Relaxed surfaces of AuCuBe2 (Fm-3m)

Miller indices refer to the conventional cell with roughly a = 5.7 Å. A slab's termination, or an adsorbate's site, needn't be the most stable one. Unless it was free, the lattice is the bulk crystal's, which may come from another functional.

A (110) slab (7 Au, 14 Be and 7 Cu atoms), relaxed in r2SCAN:
28
Lattice="3.984 0 0 0 5.6342 0 0 0 26.1719" pbc="T T F"
Au 0 0 7.109
Be 1.992 1.373 7.19
Cu 0 2.817 7.177
Be 1.992 4.261 7.19
Be 0 1.399 9.039
Be 0 4.235 9.039
Au 1.992 2.817 9.144
Cu 1.992 0 9.178
Au 0 0 11.054
Be 1.992 1.409 11.133
Cu 0 2.817 11.066
Be 1.992 4.225 11.133
Cu 1.992 0 13.086
Be 0 1.387 13.086
Au 1.992 2.817 13.086
Be 0 4.247 13.086
Be 1.992 1.409 15.039
Be 1.992 4.225 15.039
Au 0 0 15.118
Cu 0 2.817 15.106
Cu 1.992 0 16.994
Au 1.992 2.817 17.028
Be 0 1.399 17.133
Be 0 4.235 17.133
Be 1.992 1.373 18.982
Cu 0 2.817 18.995
Be 1.992 4.261 18.982
Au 0 0 19.062

A (111) slab (10 Au, 20 Be and 10 Cu atoms), relaxed in r2SCAN:
40
Lattice="3.984 0 0 0 6.9005 0 0 0 30.4845" pbc="T T F"
Cu 0 2.264 7.452
Be 1.992 1.109 8.065
Be 0 4.594 8.111
Au 1.992 3.45 8.667
Au 0 6.885 8.747
Be 1.992 5.737 9.238
Be 0 2.299 9.666
Cu 1.992 1.121 10.391
Cu 0 4.62 10.389
Be 1.992 3.41 11.13
Be 0 0.03 11.231
Au 1.992 5.732 11.891
Au 0 2.305 12.024
Be 1.992 1.118 12.808
Be 0 4.623 12.818
Cu 1.992 3.455 13.633
Cu 0 0.004 13.663
Be 0 2.304 14.43
Be 1.992 5.75 14.368
Au 1.992 1.15 15.242
Au 0 4.6 15.242
Be 1.992 3.451 16.116
Be 0 6.897 16.054
Cu 0 2.296 16.821
Cu 1.992 5.746 16.851
Be 1.992 1.182 17.676
Be 0 4.577 17.666
Au 0 6.896 18.461
Au 1.992 3.469 18.594
Be 0 2.271 19.253
Be 1.992 5.79 19.355
Cu 1.992 1.179 20.093
Cu 0 4.581 20.096
Be 0 0.002 20.818
Be 1.992 3.463 21.246
Au 0 2.316 21.737
Au 1.992 5.751 21.818
Be 1.992 1.191 22.419
Be 0 4.606 22.373
Cu 0 0.036 23.032

A (331) slab (16 Au, 32 Be and 16 Cu atoms), relaxed in r2SCAN:
64
Lattice="7.968 0 0 1.992 8.6829 0 0 0 24.5606" pbc="T T F"
Cu 3.993 2.526 7.406
Be 2.007 1.254 7.707
Be 5.966 1.255 7.717
Au 5.976 8.596 7.815
Au 1.996 8.592 7.921
Be 3.991 7.32 8.082
Be 7.966 7.34 8.086
Cu 1.986 5.988 8.471
Cu 5.985 6.002 8.465
Be 3.984 4.638 8.639
Be 7.973 4.608 8.738
Au 1.987 3.323 8.89
Au 5.988 3.333 8.904
Be 7.969 1.936 9.149
Be 3.989 1.793 9.453
Cu 1.971 0.438 9.815
Cu 6.001 0.445 9.832
Be 5.974 7.799 10.043
Be 2 7.739 10.145
Au 3.994 6.378 10.341
Au 7.962 6.41 10.351
Be 1.981 5.024 10.661
Be 5.99 5.003 10.707
Cu 7.966 3.645 10.94
Cu 3.989 3.677 10.985
Be 2.003 2.348 11.168
Be 5.969 2.348 11.193
Au 7.977 0.994 11.608
Au 3.976 0.964 11.677
Be 3.954 8.194 11.976
Be 7.997 8.235 12.006
Cu 5.981 6.887 12.243
Cu 1.987 6.822 12.318
Be 4.014 5.516 12.585
Be 7.939 5.475 12.555
Au 2 4.063 12.883
Au 5.967 4.033 12.953
Be 3.973 2.679 13.393
Be 7.975 2.679 13.367
Cu 1.987 1.35 13.575
Cu 5.978 1.381 13.62
Be 3.995 0.003 13.9
Be 7.954 0.024 13.853
Au 3.974 7.332 14.219
Au 7.974 7.3 14.21
Be 5.968 5.971 14.415
Be 1.994 5.911 14.517
Cu 4.005 4.589 14.745
Cu 7.943 4.582 14.729
Be 1.987 3.234 15.108
Be 5.975 3.091 15.411
Au 3.989 1.704 15.671
Au 7.956 1.694 15.657
Be 5.971 0.419 15.822
Be 1.992 0.389 15.922
Cu 1.983 7.708 16.096
Cu 5.982 7.721 16.089
Be 3.977 6.39 16.479
Be 7.97 6.37 16.474
Au 5.972 5.117 16.639
Au 1.992 5.114 16.746
Be 7.978 3.772 16.844
Be 3.968 3.773 16.853
Cu 1.983 2.501 17.154

A (210) slab (18 Au, 36 Be and 18 Cu atoms), relaxed in r2SCAN:
72
Lattice="5.6342 0 0 0 12.5985 0 0 0 25.5586" pbc="T T F"
Be 1.185 5.477 7.433
Be 4.449 5.477 7.433
Au 0 3.538 7.771
Cu 2.817 3.822 7.818
Au 2.817 10.1 7.906
Cu 0 10.169 7.902
Be 1.57 1.899 8.415
Be 4.064 1.899 8.415
Be 1.342 8.307 8.377
Be 4.292 8.307 8.377
Au 2.817 6.442 8.727
Au 0 0.108 8.84
Cu 2.817 0.023 8.984
Cu 0 6.522 9.015
Be 1.437 4.45 9.593
Be 4.197 4.45 9.593
Be 1.345 10.811 9.649
Be 4.289 10.811 9.649
Cu 0 2.513 10.282
Au 2.817 2.535 10.383
Au 0 8.848 10.398
Cu 2.817 8.825 10.358
Be 1.367 0.602 10.815
Be 4.267 0.602 10.815
Be 1.504 6.933 10.813
Be 4.13 6.933 10.813
Au 0 5.096 11.412
Cu 2.817 5.04 11.49
Au 2.817 11.377 11.48
Cu 0 11.335 11.553
Be 1.372 3.211 12.18
Be 4.263 3.211 12.18
Be 1.433 9.507 12.222
Be 4.202 9.507 12.222
Au 0 1.26 12.779
Cu 2.817 1.26 12.779
Cu 0 7.559 12.779
Au 2.817 7.559 12.779
Be 1.433 5.611 13.337
Be 4.202 5.611 13.337
Be 1.372 11.907 13.378
Be 4.263 11.907 13.378
Cu 0 3.783 14.005
Au 2.817 3.741 14.078
Au 0 10.022 14.146
Cu 2.817 10.078 14.069
Be 1.367 1.918 14.744
Be 4.267 1.918 14.744
Be 1.504 8.185 14.746
Be 4.13 8.185 14.746
Au 0 6.27 15.161
Cu 2.817 6.294 15.201
Au 2.817 12.584 15.176
Cu 0 0.007 15.277
Be 1.345 4.307 15.91
Be 4.289 4.307 15.91
Be 1.437 10.669 15.966
Be 4.197 10.669 15.966
Cu 0 8.596 16.543
Cu 2.817 2.497 16.575
Au 0 2.412 16.718
Au 2.817 8.676 16.832
Be 1.57 0.621 17.144
Be 4.064 0.621 17.144
Be 1.342 6.811 17.181
Be 4.292 6.811 17.181
Cu 0 4.949 17.657
Au 2.817 5.018 17.653
Cu 2.817 11.296 17.741
Au 0 11.58 17.787
Be 1.185 9.641 18.126
Be 4.449 9.641 18.126
